Relaxed point defects in ZrPt5GaAl (I4mm)

Each is one defect in a periodic cell, named by the atoms that it adds and removes. Nearby atoms may have rearranged, and its site needn't be the most stable one. Unless it was free, the lattice is the bulk crystal's, which may come from another functional.

One interstitial H atom (Al2Ga2HPt10Zr2), relaxed in r2SCAN with the lattice free:
17
Lattice="4.0361 4.0741 -0.0021 2.0143 -2.0374 7.5833 0.0074 0.0007 -15.1685" pbc="T T T"
Al 1.992 1.982 -11.379
Ga 4.027 4.013 -11.265
Pt 2.011 -0.062 -9.607
Pt 4.027 1.969 -9.599
Pt 4.058 4.017 -7.603
Zr 2.007 1.903 -7.543
Zr 6.036 2.048 -7.545
Pt 2.001 -0.06 -5.479
Pt 4.016 1.972 -5.491
Al 4.029 4.007 -3.811
Ga 1.999 1.975 -3.691
Pt 4.014 1.977 -2.053
Pt 2.001 -0.054 -2.017
Pt 1.991 1.97 0.021
H 4.336 1.977 0.394
Pt 1.989 -0.057 2.098
Pt 3.991 1.976 2.168
